Relaxed structures: R-3m RbYS2(10-14) on F-43m CdSe(110)

3 cells of RbYS2(10-14) on 4 of CdSe(110), with [20-2-1] along [1-10]; the film is strained by +0.7% and −3.3% in the plane and +0.9% along its normal. The learned potential PET-MAD placed the film on the substrate, for up to three pairs of terminations. DFT then relaxed up to 6 Å on each side of the interface, with the rest of the substrate held and the rest of the film rigid, and the same atoms of each slab alone.

The interface (44 Cd, 21 Rb, 42 S, 44 Se and 21 Y atoms), relaxed in r2SCAN+rVV10:
172
Lattice="8.6421 0 0 0 12.2218 0 0 0 57.6" pbc="T T F"
Se 2.166 1.693 7.242
Se 6.487 1.693 7.242
Se 2.166 7.804 7.242
Se 6.487 7.804 7.242
Cd 0.005 0.479 7.974
Cd 4.326 0.479 7.974
Cd 0.005 6.59 7.974
Cd 4.326 6.59 7.974
Cd 2.165 3.071 9.467
Cd 6.486 3.071 9.467
Cd 2.165 9.182 9.467
Cd 6.486 9.182 9.467
Se 0.004 4.598 9.636
Se 4.325 4.598 9.636
Se 0.004 10.708 9.636
Se 4.325 10.708 9.636
Se 2.165 1.574 11.704
Se 6.486 1.574 11.704
Se 2.165 7.685 11.704
Se 6.486 7.685 11.704
Cd 0.005 0.041 11.793
Cd 4.326 0.041 11.793
Cd 0.005 6.152 11.793
Cd 4.326 6.152 11.793
Cd 2.16 3.056 13.899
Cd 6.482 3.056 13.899
Se 0 4.583 13.899
Se 4.321 4.583 13.899
Cd 2.16 9.166 13.899
Cd 6.482 9.166 13.899
Se 0 10.694 13.899
Se 4.321 10.694 13.899
Cd 0 0 16.059
Cd 4.321 0 16.059
Se 2.16 1.528 16.059
Se 6.482 1.528 16.059
Cd 0 6.111 16.059
Cd 4.321 6.111 16.059
Se 2.16 7.639 16.059
Se 6.482 7.639 16.059
Cd 2.16 3.056 18.22
Cd 6.482 3.056 18.22
Se 0 4.583 18.22
Se 4.321 4.583 18.22
Cd 2.16 9.166 18.22
Cd 6.482 9.166 18.22
Se 0 10.694 18.22
Se 4.321 10.694 18.22
Cd 0 0 20.38
Cd 4.321 0 20.38
Se 2.16 1.528 20.38
Se 6.482 1.528 20.38
Cd 0 6.111 20.38
Cd 4.321 6.111 20.38
Se 2.16 7.639 20.38
Se 6.482 7.639 20.38
Cd 2.16 3.056 22.541
Cd 6.482 3.056 22.541
Se 0 4.583 22.541
Se 4.321 4.583 22.541
Cd 2.16 9.166 22.541
Cd 6.482 9.166 22.541
Se 0 10.694 22.541
Se 4.321 10.694 22.541
Cd 0.007 0.092 24.642
Cd 4.331 0.12 24.604
Se 2.15 7.5 24.593
Se 2.159 1.626 24.729
Se 6.475 7.573 24.671
Se 6.499 1.625 24.768
Cd 4.335 6.01 24.752
Cd 8.61 6.006 24.786
Cd 2.101 9.113 26.647
Cd 6.552 9.316 26.646
Se 4.277 10.629 26.599
Se 0.066 10.753 26.76
Cd 2.047 3.072 26.959
Se 4.345 4.504 26.974
Cd 6.584 3.011 27.066
Se 8.606 4.713 27.133
Cd 4.248 0.225 28.426
Cd 4.43 6.635 28.458
Se 2.223 7.837 28.899
Se 2.089 1.466 29.015
Se 6.438 8.12 28.985
Se 6.474 1.314 29.088
Cd 8.575 6.587 29.113
Cd 0.02 11.974 29.112
Rb 2.442 4.498 31.061
S 8.451 10.831 31.4
S 8.515 6.595 31.693
S 8.505 2.674 31.905
Y 6.649 8.722 31.917
Y 6.7 0.722 32.028
Rb 2.388 8.785 31.969
Rb 2.378 0.608 32.103
Y 6.746 4.605 32.242
S 4.872 6.639 32.188
S 4.908 10.806 32.185
S 4.846 2.687 32.304
S 6.815 8.733 34.636
S 6.797 0.596 34.752
S 6.785 4.691 34.859
Rb 0.691 6.677 34.912
Rb 0.647 10.788 34.923
Y 4.923 2.632 35.018
Rb 0.664 2.662 35.018
Y 4.919 6.711 34.967
Y 4.979 10.783 34.958
S 3.134 8.763 35.231
S 3.133 0.576 35.258
S 3.135 4.677 35.252
S 5.059 2.636 37.747
S 5.059 6.71 37.747
S 5.059 10.784 37.747
Y 3.226 0.597 37.995
Rb 7.545 0.601 37.997
Y 3.226 4.671 37.995
Rb 7.545 4.675 37.997
Y 3.226 8.745 37.995
Rb 7.545 8.749 37.997
S 1.39 2.637 38.246
S 1.39 6.711 38.246
S 1.39 10.785 38.246
S 3.286 0.599 40.76
S 3.286 4.673 40.76
S 3.286 8.747 40.76
Y 1.453 2.634 41.008
Rb 5.772 2.638 41.011
Y 1.453 6.707 41.008
Rb 5.772 6.712 41.011
Y 1.453 10.781 41.008
Rb 5.772 10.786 41.011
S 8.26 0.601 41.259
S 8.26 4.674 41.259
S 8.26 8.748 41.259
S 1.513 2.636 43.774
S 1.513 6.71 43.774
S 1.513 10.784 43.774
Rb 3.999 0.601 44.024
Y 8.323 0.597 44.022
Rb 3.999 4.675 44.024
Y 8.323 4.671 44.022
Rb 3.999 8.749 44.024
Y 8.323 8.745 44.022
S 6.487 2.637 44.273
S 6.487 6.711 44.273
S 6.487 10.785 44.273
S 8.402 0.6 46.801
S 8.402 4.674 46.801
S 8.402 8.748 46.801
Y 6.603 2.634 47.043
Y 6.603 6.708 47.043
Y 6.603 10.782 47.043
Rb 2.21 2.637 47.062
Rb 2.21 6.711 47.062
Rb 2.21 10.785 47.062
S 4.726 0.599 47.179
S 4.726 4.673 47.179
S 4.726 8.747 47.179
Y 4.67 0.6 49.817
S 6.555 2.637 49.803
Y 4.67 4.674 49.817
S 6.555 6.711 49.803
Y 4.67 8.748 49.817
S 6.555 10.785 49.803
S 2.983 2.636 50.279
S 2.983 6.71 50.279
S 2.983 10.784 50.279
Rb 0.417 0.6 50.353
Rb 0.417 4.674 50.353
Rb 0.417 8.748 50.353

The strained slab of R-3m RbYS2(10-14) alone (21 Rb, 42 S and 21 Y atoms), relaxed in r2SCAN+rVV10:
84
Lattice="8.6421 0 0 0 12.2218 0 0 0 32" pbc="T T F"
Rb 2.496 0.606 6.673
S 8.567 2.645 6.736
Rb 2.497 4.68 6.658
S 8.568 6.718 6.738
Rb 2.497 8.756 6.66
S 8.568 10.792 6.74
Y 6.874 0.607 7.2
S 4.997 2.645 7.212
Y 6.874 4.682 7.2
S 4.997 6.718 7.211
Y 6.875 8.755 7.201
S 4.998 10.792 7.212
S 6.824 0.608 9.832
S 6.824 4.681 9.832
S 6.823 8.755 9.832
Rb 0.701 2.645 9.961
Y 4.95 2.645 9.975
Rb 0.7 6.719 9.966
Y 4.949 6.718 9.974
Rb 0.698 10.792 9.97
Y 4.95 10.792 9.975
S 3.151 0.607 10.206
S 3.151 4.681 10.206
S 3.151 8.755 10.206
S 5.067 2.644 12.741
S 5.067 6.718 12.741
S 5.067 10.792 12.741
Y 3.234 0.605 12.989
Rb 7.553 0.609 12.991
Y 3.234 4.679 12.989
Rb 7.553 4.683 12.991
Y 3.234 8.753 12.989
Rb 7.553 8.757 12.991
S 1.398 2.646 13.239
S 1.398 6.72 13.239
S 1.398 10.794 13.239
S 3.294 0.607 15.754
S 3.294 4.681 15.754
S 3.294 8.755 15.754
Y 1.461 2.642 16.002
Rb 5.78 2.646 16.004
Y 1.461 6.716 16.002
Rb 5.78 6.72 16.004
Y 1.461 10.79 16.002
Rb 5.78 10.794 16.004
S 8.268 0.609 16.253
S 8.268 4.683 16.253
S 8.268 8.757 16.253
S 1.521 2.644 18.768
S 1.521 6.718 18.768
S 1.521 10.792 18.768
Rb 4.007 0.609 19.018
Y 8.331 0.605 19.016
Rb 4.007 4.683 19.018
Y 8.331 4.679 19.016
Rb 4.007 8.757 19.018
Y 8.331 8.753 19.016
S 6.495 2.646 19.266
S 6.495 6.72 19.266
S 6.495 10.794 19.266
S 8.41 0.608 21.795
S 8.41 4.682 21.795
S 8.41 8.756 21.795
Y 6.611 2.643 22.037
Y 6.611 6.717 22.037
Y 6.611 10.791 22.037
Rb 2.218 2.645 22.055
Rb 2.218 6.719 22.055
Rb 2.218 10.793 22.055
S 4.734 0.608 22.173
S 4.734 4.681 22.173
S 4.734 8.755 22.173
Y 4.678 0.608 24.811
S 6.563 2.645 24.797
Y 4.678 4.682 24.811
S 6.563 6.719 24.797
Y 4.678 8.756 24.811
S 6.563 10.793 24.797
Rb 0.425 0.608 25.346
S 2.991 2.645 25.272
Rb 0.425 4.682 25.346
S 2.991 6.719 25.272
Rb 0.425 8.756 25.346
S 2.991 10.793 25.272
